Relaxed structures from a DFT study of interstitial H in amorphous InGaZnO4 of low density (4.75 g/cm³)

They can include metastable forms and reference structures, such as a clean host or a free molecule. Learned potentials proposed many of the starting structures, and made any amorphous part.

A periodic cell (Ga24HIn24O96Zn24, charge +1), relaxed in r2SCAN:
169
Lattice="13.9184 0 0 0 13.9184 0 0 0 13.9184" pbc="T T T"
O 4.209 0.501 0.03
O 6.454 2.156 0.114
In 13.268 4.25 0.192
O 2.032 6.728 0.172
H 8.3 7.629 0.303
Ga 10.337 10.683 0.358
O 12.229 11.521 0.42
O 13.351 8.646 0.514
O 5.949 11.8 0.521
O 9.722 12.474 0.472
O 0.543 0.257 0.617
In 0.311 10.525 0.765
In 6.113 0.083 0.94
O 11.409 0.664 0.923
O 9.093 2.891 0.991
O 6.764 5.182 1.095
In 7.176 10.34 1.217
Zn 7.311 3.368 1.549
O 10.74 6.949 1.496
Ga 13.114 1.058 1.573
O 12.754 2.869 1.642
O 13.466 5.648 1.648
In 0.695 7.347 1.657
O 4.703 7.875 1.664
O 7.646 8.371 1.676
O 2.407 12.371 1.914
Zn 9.765 13.806 1.909
In 10.742 2.828 2.148
O 1.941 9.122 2.145
O 10.358 10.024 2.125
O 7.802 0.273 2.304
In 6.443 6.758 2.386
Zn 11.984 11.409 2.377
Zn 11.94 5.908 2.715
In 9.496 7.987 2.77
Ga 3.614 8.755 2.821
O 13.826 11.029 2.751
O 5.299 13.24 2.902
O 7.809 11.376 2.978
Ga 3.847 12.16 3.019
O 10.684 12.503 3.195
O 13.366 0.443 3.264
O 4.526 10.402 3.348
O 10.869 4.418 3.447
O 10.291 1.283 3.512
O 7.349 3.182 3.459
In 0.819 12.821 3.515
Ga 7.023 12.95 3.509
O 8.315 6.289 3.574
O 13.842 7.837 3.626
Zn 0.787 9.536 3.736
Ga 9.524 11.028 3.685
O 5.525 5.674 3.889
In 8.385 1.617 4.24
O 10.978 6.957 4.208
O 9.109 9.279 4.315
Ga 9.794 5.523 4.422
O 3.451 7.963 4.514
O 2.722 12.597 4.497
In 11.738 13.769 4.556
Zn 12.35 8.119 4.739
In 7.012 4.582 4.924
Ga 5.344 10.033 5.004
O 7.456 13.848 5.025
O 6.327 8.452 5.144
O 13.375 12.531 5.127
In 5.005 6.815 5.507
O 1.339 10.143 5.497
O 9.925 11.485 5.455
Ga 7.929 9.276 5.692
O 6.87 10.908 5.654
O 8.949 4.889 5.912
O 12.172 9.517 5.944
Ga 2.643 11.475 5.912
O 10.711 0.391 6.243
O 7.603 2.486 6.162
O 4.022 10.279 6.221
Zn 13.458 10.984 6.208
In 2.611 8.591 6.35
O 6.082 5.388 6.643
Ga 10.618 10.184 6.579
In 6.834 0.685 6.926
Zn 9.691 12.8 6.874
O 9.108 9.184 7.089
O 5.349 13.01 7.102
O 3.951 7.213 7.298
Ga 6.726 11.784 7.289
In 8.652 3.683 7.545
O 2.318 12.069 7.595
O 8.012 13.042 7.704
Zn 11.115 1.111 7.913
O 13.652 11.132 8.087
O 10.615 11.367 8.081
Zn 3.811 13.066 8.145
Zn 5.159 5.719 8.27
O 2.009 9.016 8.276
O 9.915 2.426 8.49
O 6.997 10.477 8.547
Ga 1.411 10.734 8.63
O 6.163 1.432 8.714
Zn 8.95 10.276 8.748
Zn 3.726 8.322 9.043
Zn 12.322 12.182 9.001
O 12.263 0.275 9.136
O 7.567 4.144 9.329
O 4.77 4.141 9.351
Ga 6.129 2.977 9.667
O 3.652 0.063 9.79
O 4.301 9.979 9.835
O 4.799 6.852 9.956
Zn 5.696 0.145 10.107
Ga 5.988 10.583 10.076
O 0.65 2.152 10.207
Zn 2.438 1.421 10.431
Ga 12.844 1.448 10.425
Zn 10.007 2.815 10.357
O 9.993 4.905 10.351
O 1.756 11.116 10.388
O 9.591 9.803 10.455
Ga 8.26 5.344 10.663
O 7.721 7.09 10.694
O 6.125 12.307 10.706
O 11.929 3.015 10.778
O 12.531 11.307 10.752
O 2.04 5.652 10.909
Zn 2.711 12.692 10.933
In 3.975 5.024 11.045
Ga 5.969 7.635 11.157
Ga 10.874 10.842 11.242
O 5.981 1.899 11.267
O 3.071 2.958 11.444
In 1.062 3.851 11.383
In 11.725 5.077 11.412
O 6.561 9.383 11.398
Zn 0.235 10.685 11.538
Zn 3.258 10.124 11.552
O 13.864 8.68 11.687
O 10.187 12.465 11.77
O 9.05 2.103 11.89
In 8.583 8.795 11.929
O 12.857 0.491 12.044
O 1.961 0.238 12.085
O 13.627 5.299 12.226
In 1.369 7.216 12.156
O 3.138 8.369 12.178
O 7.788 4.626 12.307
O 11.371 7.052 12.313
O 3.747 11.849 12.387
Ga 7.424 1.583 12.48
Zn 5.635 12.185 12.579
O 4.856 4.358 12.801
O 5.584 6.943 12.822
Ga 12.432 8.476 12.821
O 10.993 9.687 12.788
Zn 8.551 12.402 12.817
Ga 0.495 1.03 12.874
In 4.492 2.299 12.911
O 7.17 13.711 12.916
O 1.179 11.396 13.132
O 0.584 2.846 13.161
Zn 9.324 3.567 13.162
In 11.522 13.261 13.22
Ga 6.366 5.319 13.269
O 10.966 4.65 13.436
O 8.733 7.262 13.399
O 8.517 10.348 13.47
Ga 10.39 6.427 13.756
Zn 3.872 7.534 13.816
In 2.554 12.972 13.83

A periodic cell (Ga24HIn24O96Zn24, charge +1), relaxed in HSE06:
169
Lattice="13.9184 0 0 0 13.9184 0 0 0 13.9184" pbc="T T T"
O 4.219 0.503 0.007
O 6.457 2.152 0.098
In 13.273 4.251 0.202
O 2.024 6.736 0.172
H 8.322 7.647 0.294
Ga 10.348 10.68 0.365
O 12.224 11.532 0.44
O 13.366 8.652 0.517
O 5.996 11.796 0.507
O 9.723 12.463 0.492
O 0.534 0.278 0.639
In 0.28 10.539 0.752
In 6.117 0.081 0.914
O 11.411 0.646 0.95
O 9.101 2.935 1.022
O 6.735 5.185 1.081
In 7.217 10.348 1.215
O 10.72 6.941 1.513
Ga 13.106 1.075 1.589
O 12.716 2.876 1.632
Zn 7.3 3.376 1.554
O 13.467 5.652 1.644
In 0.696 7.347 1.655
O 4.703 7.889 1.669
O 7.649 8.375 1.677
O 2.412 12.397 1.907
Zn 9.765 13.797 1.93
O 10.355 10.031 2.137
In 10.727 2.844 2.191
O 1.946 9.103 2.152
O 7.789 0.278 2.284
In 6.434 6.766 2.352
Zn 11.977 11.408 2.397
Zn 11.942 5.913 2.725
O 13.836 11.042 2.735
In 9.484 7.977 2.782
Ga 3.614 8.756 2.83
O 5.29 13.235 2.868
O 7.809 11.39 2.975
Ga 3.839 12.165 3.017
O 10.686 12.505 3.232
O 13.377 0.467 3.281
O 4.51 10.408 3.366
O 10.261 1.299 3.536
O 7.316 3.189 3.473
O 10.887 4.423 3.485
In 0.818 12.833 3.502
Ga 7.008 12.962 3.484
O 8.316 6.268 3.578
O 13.838 7.827 3.623
Zn 0.779 9.532 3.716
Ga 9.512 11.021 3.694
O 5.529 5.713 3.866
In 8.347 1.625 4.232
O 10.967 6.966 4.226
O 9.065 9.272 4.3
Ga 9.802 5.53 4.442
O 3.439 7.959 4.517
O 2.708 12.595 4.486
In 11.758 13.781 4.555
Zn 12.369 8.085 4.774
In 7.019 4.633 4.891
Ga 5.336 10.034 5.017
O 7.405 13.87 4.998
O 13.378 12.519 5.096
O 6.306 8.455 5.179
In 4.987 6.819 5.492
O 1.333 10.129 5.484
O 9.898 11.44 5.467
Ga 7.918 9.272 5.702
O 6.859 10.898 5.672
O 8.934 4.899 5.918
Ga 2.622 11.465 5.893
O 12.168 9.503 5.956
O 7.64 2.458 6.17
O 4 10.277 6.211
Zn 13.451 10.979 6.199
O 10.787 0.346 6.268
In 2.605 8.592 6.342
O 6.048 5.378 6.602
Ga 10.611 10.154 6.587
In 6.837 0.685 6.919
Zn 9.725 12.778 6.878
O 9.104 9.149 7.089
O 5.365 13.017 7.129
O 3.926 7.198 7.279
Ga 6.746 11.796 7.293
In 8.664 3.672 7.529
O 2.314 12.07 7.571
O 8.03 13.058 7.667
Zn 11.167 1.152 7.902
O 13.665 11.151 8.073
O 10.615 11.336 8.081
Zn 3.786 13.097 8.109
Zn 5.127 5.697 8.238
O 2.005 9.019 8.256
O 9.966 2.472 8.467
O 7.021 10.502 8.557
Ga 1.415 10.738 8.614
O 6.165 1.429 8.701
Zn 8.967 10.236 8.759
Zn 3.721 8.304 9.025
Zn 12.331 12.182 9.005
O 12.276 0.287 9.151
O 4.774 4.126 9.339
O 7.585 4.129 9.317
Ga 6.14 2.971 9.65
O 3.628 0.062 9.775
O 4.318 9.945 9.829
O 4.791 6.829 9.951
Zn 5.676 0.144 10.091
Ga 5.99 10.578 10.067
O 0.641 2.165 10.227
Zn 10.01 2.829 10.345
Zn 2.426 1.424 10.434
O 10.003 4.925 10.357
O 1.767 11.112 10.372
Ga 12.839 1.451 10.45
O 9.597 9.797 10.483
Ga 8.266 5.342 10.655
O 7.714 7.083 10.69
O 12.533 11.278 10.737
O 6.093 12.3 10.698
O 11.923 3.015 10.791
O 2.041 5.636 10.936
Zn 2.704 12.694 10.94
In 3.967 4.998 11.02
Ga 5.959 7.62 11.146
O 5.982 1.9 11.253
Ga 10.887 10.831 11.264
In 1.062 3.844 11.407
In 11.722 5.069 11.426
O 6.558 9.367 11.383
O 3.069 2.951 11.453
Zn 3.27 10.12 11.532
Zn 0.247 10.678 11.524
O 13.889 8.665 11.7
O 10.22 12.457 11.802
O 9.038 2.123 11.884
In 8.558 8.794 11.921
O 1.948 0.234 12.098
O 12.853 0.503 12.075
O 13.615 5.265 12.231
In 1.397 7.218 12.159
O 3.141 8.375 12.187
O 7.792 4.643 12.303
O 11.4 7.048 12.332
O 3.735 11.845 12.395
Ga 7.42 1.582 12.463
Zn 5.624 12.177 12.576
O 4.861 4.35 12.766
O 5.587 6.94 12.813
Ga 12.453 8.471 12.823
O 11.036 9.697 12.806
Zn 8.571 12.413 12.832
Ga 0.495 1.036 12.896
In 4.505 2.3 12.901
O 7.179 13.714 12.9
O 1.159 11.409 13.14
O 0.592 2.849 13.185
Zn 9.323 3.568 13.175
In 11.53 13.265 13.249
Ga 6.359 5.316 13.251
O 10.959 4.665 13.436
O 8.757 7.289 13.396
O 8.537 10.336 13.468
Ga 10.403 6.439 13.762
Zn 3.875 7.541 13.822
In 2.554 12.971 13.826

A periodic cell (Ga24HIn24O96Zn24, charge -1), relaxed in r2SCAN:
169
Lattice="13.9184 0 0 0 13.9184 0 0 0 13.9184" pbc="T T T"
O 4.206 0.537 0.09
O 6.398 2.178 0.151
O 1.49 6.223 0.251
In 0.123 4.435 0.424
Ga 10.357 10.727 0.372
O 12.262 11.482 0.364
O 13.297 8.7 0.524
O 9.815 12.55 0.485
O 0.65 0.247 0.643
O 5.863 11.823 0.624
In 0.404 10.489 0.767
O 11.536 0.713 0.989
O 9.053 2.661 0.965
In 6.095 0.115 1.057
O 6.643 5.134 1.167
O 10.412 7.093 1.284
In 7.084 10.367 1.331
O 12.947 2.916 1.467
Ga 13.268 1.109 1.614
Zn 7.35 3.351 1.585
O 4.574 7.694 1.701
In 0.507 7.379 1.755
In 10.871 2.782 1.891
O 13.378 5.631 1.941
O 7.418 8.437 1.897
Zn 9.778 13.848 1.948
O 2.498 12.392 1.962
O 10.423 10.028 2.112
O 1.91 9.04 2.164
Zn 12.075 11.399 2.338
O 7.801 0.275 2.391
Zn 11.623 5.973 2.379
In 6.338 6.699 2.494
O 0.002 11.094 2.717
In 9.316 8.011 2.761
Ga 3.606 8.757 2.82
O 7.977 11.437 2.905
O 5.376 13.236 3.047
O 10.713 4.413 3.129
Ga 3.928 12.131 3.077
O 10.792 12.527 3.126
O 4.62 10.373 3.202
O 13.49 0.5 3.318
O 10.366 1.331 3.446
O 7.312 3.171 3.501
O 8.223 6.226 3.599
O 13.614 8.107 3.564
In 0.909 12.83 3.581
Ga 7.102 12.872 3.634
Ga 9.648 11.024 3.65
Zn 0.801 9.608 3.795
O 10.873 6.942 4.048
O 5.447 5.72 4.111
In 8.451 1.624 4.208
Ga 9.781 5.443 4.29
O 9.184 9.303 4.346
In 11.777 13.769 4.529
O 3.761 8.337 4.631
O 2.778 12.478 4.553
Zn 12.14 8.165 4.727
In 7.053 4.62 4.945
Ga 5.206 9.755 4.941
O 13.393 12.504 5.119
O 7.772 13.743 5.089
O 6.444 8.388 5.303
O 6.806 10.937 5.373
O 10.116 11.534 5.377
O 1.433 10.106 5.541
Ga 7.944 9.416 5.681
O 9.095 4.678 5.786
In 5.102 6.828 5.834
H 0.935 7.008 5.801
O 12.139 9.493 6.04
Ga 2.779 11.335 5.999
O 10.694 0.422 6.195
O 7.643 2.316 6.161
Zn 13.496 10.937 6.194
In 2.095 8.127 6.388
O 4.41 10.593 6.362
Zn 9.492 12.871 6.613
Ga 10.642 10.307 6.682
O 6.392 5.438 6.768
O 5.26 13.166 6.943
In 6.942 0.517 6.978
Ga 6.221 11.569 7.035
O 9.031 9.487 7.148
O 3.811 7.334 7.287
In 8.825 3.467 7.424
O 2.341 12.077 7.612
O 7.884 12.619 7.629
Zn 11.223 0.966 7.896
O 13.672 11.141 8.07
O 10.635 11.579 8.071
Zn 3.773 13.2 8.059
O 1.992 9.068 8.26
O 6.656 10.431 8.428
O 10.159 2.395 8.471
Ga 1.425 10.751 8.64
Zn 8.674 10.849 8.642
Zn 6.455 5.425 8.663
O 6.309 1.213 8.808
Zn 3.671 8.31 8.986
Zn 12.346 12.183 8.964
O 12.357 0.243 9.181
O 7.776 3.829 9.186
O 5.136 4.15 9.425
Ga 6.316 2.797 9.713
O 3.674 0 9.794
O 7.202 6.558 10.101
O 4.21 9.856 10.069
Ga 5.892 10.507 10.077
Zn 5.705 0.011 10.186
O 4.458 6.969 10.2
O 0.635 2.111 10.262
Zn 9.861 2.901 10.307
Zn 2.433 1.35 10.404
O 9.366 10.204 10.385
O 1.734 11.115 10.417
Ga 12.812 1.435 10.492
O 9.978 4.95 10.529
O 12.524 11.304 10.739
O 11.817 2.925 10.846
O 6.17 12.187 10.8
In 3.986 5.008 10.88
O 2.012 5.63 10.942
Zn 2.756 12.633 10.965
Ga 8.438 5.688 11.122
Ga 5.93 7.544 11.075
O 3.153 2.93 11.248
Ga 10.82 10.996 11.159
O 5.946 1.788 11.32
O 6.654 9.235 11.259
In 1.136 3.798 11.382
Zn 0.215 10.684 11.549
In 11.725 4.887 11.643
O 13.893 8.685 11.728
Zn 3.147 10.054 11.701
O 8.95 2.074 11.847
O 10.248 12.617 11.809
In 8.63 9.095 11.976
O 2.043 0.229 12.094
O 12.962 0.552 12.146
O 13.651 5.091 12.3
In 1.272 7.09 12.262
O 7.626 4.558 12.355
O 11.592 6.976 12.401
O 8.803 7.086 12.426
O 3.765 11.815 12.448
Ga 7.371 1.557 12.549
O 2.849 8.444 12.671
O 10.886 9.71 12.699
Zn 5.652 12.163 12.665
O 4.676 4.405 12.818
O 5.714 6.985 12.845
Ga 12.41 8.532 12.809
Ga 0.633 1.084 12.926
In 4.433 2.315 12.889
Zn 8.623 12.531 12.865
O 7.144 13.69 13.022
O 1.205 11.41 13.134
Zn 9.173 3.509 13.172
O 1.065 2.849 13.28
Ga 6.226 5.258 13.332
In 11.623 13.302 13.284
O 10.639 4.701 13.477
Ga 10.198 6.509 13.53
O 8.482 10.438 13.597
Zn 4.123 7.659 13.781
In 2.603 12.975 13.876

A periodic cell (Ga24HIn24O96Zn24, charge -1), relaxed in HSE06:
169
Lattice="13.9184 0 0 0 13.9184 0 0 0 13.9184" pbc="T T T"
O 4.207 0.544 0.049
O 6.406 2.177 0.122
O 1.467 6.23 0.233
In 0.099 4.445 0.412
Ga 10.37 10.737 0.39
O 12.254 11.512 0.407
O 13.308 8.72 0.533
O 9.816 12.553 0.508
O 5.909 11.811 0.598
O 0.641 0.279 0.658
In 0.36 10.526 0.767
In 6.086 0.116 1.006
O 11.535 0.718 1.025
O 9.067 2.723 0.997
O 6.612 5.139 1.159
O 10.406 7.078 1.299
In 7.117 10.37 1.329
O 12.925 2.932 1.481
Ga 13.268 1.134 1.635
Zn 7.334 3.361 1.596
In 0.516 7.386 1.74
O 4.592 7.725 1.696
In 10.864 2.787 1.943
O 13.377 5.649 1.914
O 7.429 8.44 1.888
O 2.486 12.415 1.952
Zn 9.779 13.845 1.976
O 10.412 10.046 2.132
O 1.922 9.025 2.164
O 7.782 0.293 2.339
Zn 11.631 5.971 2.408
Zn 12.056 11.395 2.387
In 6.337 6.71 2.47
O 0.001 11.098 2.721
In 9.315 8.003 2.763
Ga 3.612 8.758 2.828
O 7.952 11.45 2.915
O 5.346 13.245 2.981
Ga 3.907 12.135 3.071
O 10.742 4.41 3.185
O 4.596 10.383 3.232
O 10.774 12.53 3.177
O 13.494 0.512 3.334
O 10.335 1.339 3.477
O 7.291 3.185 3.523
O 8.228 6.218 3.583
O 13.647 8.074 3.566
In 0.899 12.834 3.585
Ga 7.071 12.914 3.566
Ga 9.61 11.02 3.675
Zn 0.814 9.596 3.774
O 5.445 5.745 4.082
O 10.869 6.95 4.067
In 8.414 1.629 4.206
Ga 9.785 5.454 4.307
O 9.137 9.288 4.33
O 2.757 12.473 4.544
In 11.787 13.781 4.536
O 3.749 8.325 4.63
Zn 12.198 8.108 4.753
In 7.049 4.672 4.922
Ga 5.199 9.75 4.966
O 7.676 13.772 5.036
O 13.383 12.495 5.102
O 6.416 8.362 5.323
O 6.81 10.884 5.413
O 10.087 11.477 5.403
O 1.424 10.09 5.535
Ga 7.929 9.365 5.695
O 9.066 4.726 5.801
In 5.056 6.818 5.811
H 0.873 7.003 5.846
O 12.15 9.462 6.047
Ga 2.77 11.317 5.984
O 10.763 0.37 6.234
O 7.714 2.279 6.176
Zn 13.491 10.931 6.193
In 2.054 8.117 6.402
O 4.39 10.589 6.363
O 6.346 5.434 6.74
Ga 10.636 10.236 6.673
Zn 9.591 12.815 6.704
In 6.953 0.507 6.96
Ga 6.289 11.585 7.047
O 5.282 13.146 6.975
O 9.042 9.399 7.147
O 3.763 7.299 7.264
In 8.842 3.482 7.406
O 2.326 12.07 7.589
O 7.91 12.646 7.604
Zn 11.277 1.048 7.893
Zn 3.752 13.199 8.03
O 13.675 11.156 8.065
O 10.63 11.51 8.072
O 1.975 9.061 8.262
O 10.226 2.488 8.442
O 6.706 10.443 8.441
Zn 6.454 5.414 8.643
Ga 1.423 10.751 8.63
Zn 8.714 10.748 8.657
O 6.295 1.208 8.776
Zn 3.662 8.282 8.969
Zn 12.343 12.18 8.972
O 7.769 3.811 9.144
O 12.354 0.253 9.196
O 5.128 4.14 9.408
Ga 6.308 2.789 9.673
O 3.643 13.915 9.774
O 7.211 6.55 10.091
O 4.237 9.821 10.05
Ga 5.902 10.498 10.067
Zn 5.679 0.011 10.154
O 4.469 6.944 10.188
O 0.621 2.123 10.276
Zn 9.869 2.932 10.293
Zn 2.42 1.355 10.406
O 9.397 10.188 10.427
O 1.749 11.105 10.406
Ga 12.802 1.44 10.514
O 9.987 4.981 10.516
O 12.528 11.282 10.731
O 6.127 12.182 10.784
O 11.811 2.931 10.854
In 3.982 4.993 10.857
O 2.017 5.618 10.954
Zn 2.743 12.638 10.971
Ga 8.456 5.715 11.129
Ga 5.936 7.534 11.056
O 6.668 9.223 11.245
Ga 10.844 10.983 11.207
O 5.948 1.794 11.292
O 3.144 2.927 11.26
In 1.133 3.799 11.393
Zn 0.231 10.678 11.539
In 11.723 4.896 11.632
O 13.916 8.674 11.745
Zn 3.165 10.048 11.671
O 8.945 2.098 11.838
O 10.28 12.606 11.85
In 8.622 9.1 11.991
O 2.015 0.226 12.098
O 12.944 0.571 12.174
O 13.639 5.071 12.29
In 1.306 7.096 12.255
O 7.652 4.591 12.363
O 11.61 6.983 12.412
O 8.833 7.109 12.424
Ga 7.368 1.559 12.515
O 3.743 11.812 12.456
O 2.879 8.436 12.647
O 10.924 9.721 12.734
Zn 5.633 12.152 12.65
O 4.697 4.403 12.779
O 5.732 6.989 12.829
Ga 12.433 8.528 12.819
Ga 0.623 1.097 12.937
In 4.454 2.324 12.867
Zn 8.638 12.544 12.886
O 7.149 13.695 12.989
O 1.173 11.433 13.146
Zn 9.181 3.514 13.182
O 1.043 2.861 13.286
Ga 6.232 5.263 13.317
In 11.623 13.32 13.324
O 10.643 4.719 13.45
Ga 10.217 6.519 13.534
O 8.506 10.433 13.602
Zn 4.158 7.683 13.773
In 2.588 12.983 13.871

A periodic cell (Ga24HIn24O96Zn24, charge -1), relaxed in r2SCAN:
169
Lattice="13.9184 0 0 0 13.9184 0 0 0 13.9184" pbc="T T T"
O 4.195 0.503 0.027
In 13.139 4.255 0.064
O 6.4 2.173 0.152
O 2.029 6.684 0.229
Ga 10.336 10.713 0.411
O 12.225 11.501 0.417
O 9.746 12.516 0.491
O 0.566 0.249 0.625
O 5.882 11.826 0.596
O 13.296 8.676 0.656
In 0.365 10.496 0.795
O 11.452 0.678 0.933
O 9.029 2.713 0.941
In 6.092 0.127 0.977
O 6.619 5.149 1.192
O 10.481 7.069 1.238
In 7.061 10.351 1.324
O 13.36 5.712 1.508
Ga 13.163 1.101 1.574
O 12.794 2.895 1.616
Zn 7.339 3.383 1.578
In 0.694 7.319 1.685
O 4.65 7.848 1.665
O 7.479 8.438 1.86
O 2.433 12.384 1.942
Zn 9.767 13.854 1.921
In 10.748 2.839 2.006
O 1.94 9.172 2.123
O 10.372 10.05 2.164
O 7.802 0.304 2.328
Zn 11.736 5.994 2.373
Zn 12.004 11.446 2.38
In 6.346 6.756 2.461
In 9.385 8.021 2.698
Ga 3.615 8.797 2.805
O 13.839 11.066 2.762
O 5.31 13.298 2.95
O 7.837 11.419 2.997
Ga 3.878 12.187 3.044
O 10.823 4.479 3.235
O 10.695 12.533 3.201
O 13.409 0.488 3.273
O 4.585 10.435 3.318
O 10.327 1.337 3.495
O 7.388 3.239 3.507
In 0.839 12.847 3.526
Ga 7.041 12.976 3.534
O 8.284 6.278 3.625
O 0.033 7.839 3.682
Zn 0.813 9.573 3.732
Ga 9.541 11.031 3.7
O 10.966 7.015 4.001
O 5.504 5.707 4.062
In 8.419 1.648 4.246
Ga 9.854 5.537 4.335
O 9.116 9.274 4.325
O 3.583 8.114 4.524
O 2.745 12.656 4.512
In 11.75 13.819 4.533
Zn 12.353 8.107 4.643
In 7.138 4.702 4.952
Ga 5.303 9.947 5.01
O 7.521 13.847 5.042
O 13.374 12.568 5.127
O 6.336 8.409 5.232
O 1.343 10.233 5.481
O 9.973 11.472 5.459
O 6.855 10.87 5.637
Ga 7.932 9.259 5.698
O 9.151 4.8 5.847
In 5.038 6.781 5.753
O 12.185 9.491 5.894
Ga 2.661 11.548 5.939
O 7.715 2.406 6.192
O 4.029 10.354 6.237
Zn 13.44 10.996 6.184
O 10.744 0.386 6.258
In 2.577 8.664 6.317
Ga 10.637 10.148 6.571
O 6.393 5.513 6.773
Zn 9.738 12.779 6.88
In 6.895 0.635 6.954
O 9.123 9.171 7.096
O 5.377 12.978 7.077
O 3.782 7.294 7.257
Ga 6.732 11.729 7.272
In 8.854 3.581 7.486
O 2.325 12.133 7.625
O 8.049 12.958 7.703
Zn 11.234 1.096 7.91
O 13.651 11.166 8.061
O 10.638 11.322 8.088
Zn 3.884 13.044 8.177
O 1.981 9.082 8.268
O 10.241 2.547 8.516
O 7.007 10.444 8.554
Ga 1.402 10.778 8.633
Zn 6.37 5.51 8.697
O 6.198 1.273 8.768
Zn 8.965 10.263 8.767
Zn 3.646 8.251 9.031
Zn 12.325 12.154 9.034
O 12.306 0.225 9.169
O 7.758 3.915 9.209
O 5.102 4.147 9.416
H 12.645 5.931 9.352
Ga 6.324 2.838 9.7
O 3.711 13.904 9.843
O 4.329 9.921 9.875
O 4.563 6.902 10.074
Ga 6.027 10.489 10.106
Zn 5.752 0.045 10.207
O 0.678 2.088 10.175
O 7.221 6.551 10.194
Zn 2.45 1.349 10.402
Ga 12.847 1.457 10.435
Zn 10.074 2.904 10.419
O 1.746 11.106 10.404
O 9.56 9.8 10.502
O 12.021 3.045 10.823
O 9.993 4.859 10.832
O 12.54 11.23 10.763
O 6.21 12.196 10.799
In 3.985 4.981 10.902
In 12.03 5.345 10.856
O 2.036 5.588 10.874
Zn 2.718 12.649 10.971
Ga 5.893 7.526 11.143
Ga 8.394 5.59 11.197
O 6.034 1.816 11.31
O 3.103 2.904 11.341
O 6.685 9.201 11.323
Ga 10.886 10.798 11.272
In 1.069 3.797 11.363
Zn 3.262 10.07 11.548
Zn 0.255 10.641 11.58
O 13.901 8.688 11.841
O 10.203 12.42 11.807
O 9.089 2.023 11.896
O 12.871 0.452 12.041
O 1.973 0.214 12.089
In 8.639 8.905 12.132
O 13.701 5.285 12.221
In 1.346 7.095 12.185
O 11.593 6.968 12.327
O 3.043 8.376 12.279
O 7.646 4.428 12.438
O 3.75 11.803 12.42
Ga 7.455 1.623 12.567
O 8.818 6.908 12.579
Zn 5.627 12.171 12.643
O 4.706 4.372 12.811
O 10.924 9.63 12.845
Ga 0.504 1.01 12.87
In 4.48 2.297 12.87
O 5.633 6.933 12.874
Ga 12.441 8.45 12.938
Zn 8.568 12.463 12.85
O 7.168 13.725 12.984
O 0.577 2.815 13.146
Zn 9.434 3.5 13.134
O 1.156 11.436 13.165
In 11.547 13.26 13.239
Ga 6.241 5.24 13.348
Ga 10.35 6.328 13.516
O 8.473 10.386 13.61
O 10.951 4.565 13.717
Zn 3.857 7.493 13.816
In 2.561 12.971 13.85
